Relaxed structures from a DFT study of Au on Se's site in free-standing monolayer 1T-PtSe2

They can include metastable forms and reference structures, such as a clean host or a free molecule. Learned potentials proposed many of the starting structures, and made any amorphous part.

A slab (AuPt25Se49, charge +1), relaxed in rev-vdW-DF2:
75
Lattice="18.5935 0 0 -9.2967 16.1024 0 0 0 19" pbc="T T F"
Se 1.859 1.073 8.068
Se 5.574 1.069 8.093
Se 9.296 1.07 8.104
Se 13.019 1.069 8.092
Se 16.735 1.073 8.065
Se 0.001 4.292 8.068
Se 3.698 4.282 8.096
Se 7.434 4.29 8.1
Se 11.159 4.29 8.1
Se 14.896 4.283 8.095
Se -1.853 7.513 8.093
Se 1.853 7.513 8.094
Se 5.573 7.514 8.1
Se 9.297 7.514 8.1
Se 13.021 7.515 8.1
Se -3.716 10.737 8.105
Se 0 10.736 8.112
Se 3.716 10.736 8.105
Se 7.436 10.74 8.099
Se 11.158 10.74 8.099
Se -5.576 13.962 8.094
Se -1.859 13.955 8.112
Se 1.858 13.954 8.111
Se 5.576 13.961 8.092
Se 9.297 13.981 8.096
Pt 0 0.007 9.391
Pt 3.713 0.004 9.416
Pt 7.434 0.002 9.43
Pt 11.159 0.002 9.429
Pt 14.881 0.003 9.414
Pt -1.854 3.216 9.39
Pt 1.853 3.216 9.393
Pt 5.559 3.221 9.417
Pt 9.297 3.218 9.43
Pt 13.034 3.221 9.416
Pt -3.71 6.425 9.416
Pt 0 6.434 9.415
Pt 3.71 6.425 9.417
Pt 7.435 6.439 9.424
Pt 11.159 6.439 9.424
Pt -5.576 9.663 9.43
Pt -1.859 9.657 9.43
Pt 1.86 9.657 9.43
Pt 5.576 9.663 9.43
Pt 9.297 9.665 9.424
Pt -7.448 12.898 9.416
Pt -3.723 12.884 9.43
Pt 0 12.882 9.438
Pt 3.722 12.883 9.429
Pt 7.447 12.898 9.415
Se 7.422 2.158 10.743
Se 11.172 2.158 10.743
Se 13.022 5.364 10.75
Se -3.721 8.569 10.743
Se 3.721 8.569 10.743
Se -5.596 11.817 10.744
Se 5.596 11.817 10.743
Se 9.296 11.816 10.75
Se 3.686 2.142 10.753
Se 14.908 2.141 10.751
Se -1.838 5.34 10.751
Se 1.839 5.341 10.753
Se 5.572 5.364 10.75
Se 9.297 5.371 10.751
Se 0 8.575 10.753
Se 7.441 8.586 10.751
Se 11.152 8.586 10.751
Se -1.866 11.805 10.758
Se 1.866 11.805 10.758
Se -3.73 15.035 10.753
Se 0 15.036 10.757
Se 3.73 15.035 10.751
Se -7.45 15.06 10.752
Se 7.449 15.06 10.751
Au -0.001 2.147 10.935

A slab (AuPt25Se49, net moment 1 μB), relaxed in rev-vdW-DF2:
75
Lattice="18.5935 0 0 -9.2967 16.1024 0 0 0 19" pbc="T T F"
Se 9.297 13.847 8.032
Se 1.844 1.092 8.104
Se 5.571 1.078 8.113
Se 9.297 1.077 8.121
Se 13.024 1.078 8.112
Se 16.751 1.092 8.104
Se 0 4.309 8.105
Se 3.714 4.299 8.107
Se 7.438 4.286 8.125
Se 11.155 4.286 8.124
Se 14.877 4.301 8.106
Se -1.856 7.52 8.112
Se 1.856 7.52 8.113
Se 5.577 7.507 8.113
Se 9.296 7.503 8.118
Se 13.016 7.507 8.112
Se -3.722 10.736 8.115
Se 0 10.742 8.115
Se 3.722 10.736 8.116
Se 7.435 10.721 8.106
Se 11.158 10.721 8.105
Se -5.581 13.963 8.103
Se -1.86 13.963 8.115
Se 1.861 13.963 8.115
Se 5.582 13.963 8.104
Pt 3.705 0.005 9.429
Pt 7.431 0.005 9.441
Pt 11.163 0.005 9.441
Pt 14.89 0.005 9.429
Pt -1.851 3.246 9.421
Pt 1.851 3.245 9.422
Pt 5.556 3.223 9.44
Pt 13.038 3.223 9.44
Pt -3.71 6.436 9.437
Pt 3.71 6.435 9.438
Pt 7.434 6.436 9.445
Pt 11.159 6.436 9.445
Pt 0 6.45 9.44
Pt -5.576 9.658 9.441
Pt -1.86 9.667 9.44
Pt 1.86 9.667 9.44
Pt 5.576 9.658 9.442
Pt 9.297 9.656 9.434
Pt -3.724 12.888 9.434
Pt 0 12.889 9.44
Pt 3.725 12.888 9.434
Pt 7.444 12.88 9.419
Pt 11.15 12.88 9.419
Pt 9.298 16.098 9.408
Pt 9.297 3.216 9.455
Se 9.297 11.808 10.748
Se -7.458 15.034 10.737
Se 7.459 15.035 10.738
Se 3.679 2.144 10.767
Se 14.915 2.144 10.766
Se 7.42 2.152 10.767
Se 11.173 2.152 10.767
Se -1.843 5.367 10.774
Se 1.842 5.366 10.775
Se 5.567 5.367 10.771
Se 9.297 5.369 10.775
Se 13.026 5.368 10.77
Se -3.709 8.578 10.767
Se 0 8.597 10.769
Se 3.709 8.578 10.768
Se 7.436 8.586 10.764
Se 11.157 8.586 10.764
Se -5.585 11.819 10.759
Se -1.864 11.815 10.762
Se 1.864 11.815 10.762
Se 5.586 11.819 10.759
Se -3.731 15.033 10.76
Se 0 15.037 10.765
Se 3.731 15.034 10.76
Au -0.001 2.169 10.968

A slab (AuPt25Se49, charge -1, net moment 2 μB), relaxed in rev-vdW-DF2:
75
Lattice="18.5935 0 0 -9.2967 16.1024 0 0 0 19" pbc="T T F"
Se 3.799 4.34 8.03
Se 14.792 4.342 8.029
Se 9.297 13.861 8.03
Se 1.843 1.082 8.102
Se 5.574 1.076 8.09
Se 9.297 1.081 8.095
Se 13.019 1.076 8.09
Se 16.751 1.083 8.101
Se 0 4.275 8.102
Se 7.442 4.297 8.091
Se 11.151 4.297 8.091
Se -1.86 7.51 8.09
Se 1.859 7.51 8.09
Se 5.583 7.517 8.091
Se 9.297 7.515 8.097
Se 13.01 7.518 8.091
Se -3.726 10.731 8.095
Se 0 10.733 8.085
Se 3.726 10.731 8.096
Se 7.437 10.729 8.091
Se 11.156 10.729 8.091
Se -5.582 13.958 8.09
Se -1.861 13.956 8.085
Se 1.861 13.956 8.085
Se 5.582 13.958 8.09
Pt 3.712 0.004 9.414
Pt 7.434 0.001 9.413
Pt 11.159 0.001 9.413
Pt 14.881 0.004 9.414
Pt 1.872 3.228 9.406
Pt 5.573 3.222 9.411
Pt 9.297 3.22 9.425
Pt 13.021 3.222 9.412
Pt 16.721 3.228 9.406
Pt 0 6.434 9.414
Pt 3.718 6.435 9.411
Pt 7.437 6.441 9.419
Pt 11.156 6.441 9.419
Pt 14.876 6.436 9.412
Pt -5.577 9.662 9.425
Pt -1.859 9.658 9.413
Pt 1.859 9.658 9.413
Pt 5.577 9.662 9.425
Pt 9.297 9.662 9.419
Pt -3.721 12.884 9.413
Pt 0 12.882 9.41
Pt 3.721 12.884 9.413
Pt 7.442 12.886 9.411
Pt 11.152 12.886 9.411
Pt 9.297 16.087 9.405
Se 7.421 2.139 10.75
Se 3.705 2.152 10.731
Se 14.889 2.152 10.731
Se -1.857 5.353 10.731
Se 1.856 5.353 10.731
Se 5.574 5.365 10.738
Se 9.297 5.365 10.746
Se 13.019 5.365 10.738
Se 0 8.588 10.741
Se 7.436 8.589 10.746
Se 11.158 8.589 10.746
Se -1.859 11.809 10.735
Se 1.859 11.809 10.736
Se 9.297 11.813 10.738
Se -7.448 15.038 10.731
Se -3.718 15.029 10.741
Se 0 15.029 10.735
Se 3.719 15.029 10.74
Se 7.448 15.038 10.731
Se 11.173 2.139 10.75
Se -3.704 8.578 10.75
Se 3.703 8.577 10.75
Se -5.58 11.827 10.75
Se 5.58 11.827 10.75
Au 0.001 2.147 10.971

A slab (AuPt25Se49, charge -2, net moment 1 μB), relaxed in rev-vdW-DF2:
75
Lattice="18.5935 0 0 -9.2967 16.1024 0 0 0 19" pbc="T T F"
Se 9.297 13.586 7.927
Se 5.575 1.08 8.149
Se 13.019 1.08 8.149
Se 3.803 4.347 8.093
Se 14.791 4.347 8.093
Se 0 10.74 8.148
Se 7.444 10.715 8.139
Se 11.15 10.715 8.139
Se -5.588 13.952 8.142
Se -1.861 13.961 8.144
Se 1.861 13.961 8.144
Se 5.588 13.952 8.142
Se 1.828 1.1 8.162
Se 9.297 1.085 8.162
Se 16.766 1.1 8.162
Se 0 4.302 8.166
Se 7.441 4.296 8.163
Se 11.152 4.296 8.163
Se -1.861 7.518 8.161
Se 1.861 7.518 8.161
Se 5.585 7.515 8.162
Se 9.297 7.499 8.165
Se 13.009 7.515 8.162
Se -3.733 10.729 8.165
Se 3.733 10.729 8.165
Pt 7.444 12.859 9.447
Pt 11.149 12.859 9.447
Pt 0 0.049 9.48
Pt 3.698 0.003 9.46
Pt 7.431 0.004 9.476
Pt 11.162 0.004 9.476
Pt 14.895 0.003 9.46
Pt 5.567 3.22 9.479
Pt 9.297 3.219 9.498
Pt 13.026 3.22 9.479
Pt -1.874 3.255 9.466
Pt 1.875 3.255 9.466
Pt -3.713 6.439 9.484
Pt 0 6.449 9.489
Pt 3.713 6.439 9.484
Pt 7.435 6.437 9.492
Pt 11.158 6.437 9.491
Pt -5.578 9.663 9.497
Pt -1.861 9.666 9.481
Pt 1.861 9.666 9.481
Pt 5.578 9.663 9.497
Pt 9.297 9.652 9.475
Pt -3.727 12.888 9.471
Pt 0 12.887 9.472
Pt 3.726 12.888 9.471
Se -7.484 15.03 10.734
Se 7.484 15.03 10.734
Se 3.691 2.148 10.784
Se 7.412 2.134 10.82
Se 11.182 2.134 10.82
Se 14.902 2.148 10.784
Se -1.852 5.367 10.808
Se 1.852 5.367 10.808
Se 5.567 5.364 10.807
Se 9.297 5.362 10.82
Se 13.026 5.364 10.807
Se -3.681 8.57 10.836
Se 0 8.604 10.815
Se 3.681 8.57 10.836
Se 7.435 8.59 10.81
Se 11.159 8.59 10.81
Se -5.579 11.841 10.822
Se -1.862 11.818 10.797
Se 1.862 11.818 10.797
Se 5.579 11.841 10.822
Se 9.297 11.803 10.781
Se -3.729 15.033 10.795
Se 0 15.032 10.799
Se 3.729 15.033 10.795
Au 0 2.264 11.073
